Crystal record: Nb5Te2 (I4/mmm)

Nb5Te2 was modelled from Nb5S2 (I4/mmm; itself a constructed crystal) by replacing S by Te.

How was it computed?
We optimised the atoms and lattice with plane-wave rVV10 in the DFT code, keeping the symmetry. We then ran the hybrid HISS on the result. For comparison we relaxed it with the hybrid HSE06+D3(BJ) and r2SCAN+D3(BJ).

Computing times, on virtual CPUs of a shared AMD EPYC server
Method | k-points | One run
rVV10 | 11×11×11 | 69 s on 1 CPU
r2SCAN+D3(BJ) | 11×11×11 | 60 s on 1 CPU
HISS | 9×9×9 | 57 s on 16 CPUs
HSE06+D3(BJ) | 9×9×9 | 58 s on 12 CPUs
One run is the wall time to compute the 7-atom cell from scratch, at fixed geometry with those k-points, plus any analysis of its bands, orbitals and charges, which differs between methods.

HSE06+D3(BJ): In tests on layered crystals, this functional made a layer's own lattice about 1% too small, and put the layers about 3% too close. HSE06+D3(BJ) tends to make a metal's bands too wide and its moments too large, so a GGA is often nearer to measurement. HISS tends to make a metal's bands too wide and its moments too large, so a GGA is often nearer to measurement. HISS is a doubly range-separated hybrid on PBE, with exact exchange only at middle range. The density of states is a broadened average over interpolated bands, and can be 20% or more from the value at the Fermi level itself. The geometry comes from the rVV10 functional, which tends to make lattice constants too large, by up to about 3%.

Where are the atoms?
The crystal is tetragonal (I4/mmm). Its primitive cell in extended XYZ format, in Å:
7
Lattice="0 -3.48 0 -3.48 0 0 1.74 -1.74 -12.64" pbc="T T T"
Te -1.74 -1.74 -4.705
Te 0 -3.48 -7.935
Nb 0 0 0
Nb -1.74 -1.74 -9.48
Nb 0 -3.48 -3.16
Nb -1.74 -1.74 -1.596
Nb 0 -3.48 -11.044

What is known of its stability?
At 0 K, rVV10 finds no imaginary vibration at the zone centre, though r2SCAN+D3(BJ) finds it unstable against strain.

What does the calculation predict?
Property | rVV10 | HSE06+D3(BJ) | r2SCAN+D3(BJ) | HISS
Formation energy (eV/atom) | −0.188 | −0.321 | −0.278 | n/a
Volume per atom (Å³) | 21.87 | 19.31 | 20.83 | n/a
Bulk modulus (GPa) | 71 | n/a | n/a | n/a
Density of states at E_F (states/eV per atom) | 0.95 | 0.59 | 0.85 | 0.56
Shear modulus (GPa) | 23 | n/a | n/a | n/a
Highest phonon at Γ (cm⁻¹) | 226 | 251 | 237 | n/a

It has no band gap in rVV10, and the states at the Fermi level are mainly Nb d. It has none in HISS or HSE06+D3(BJ) either.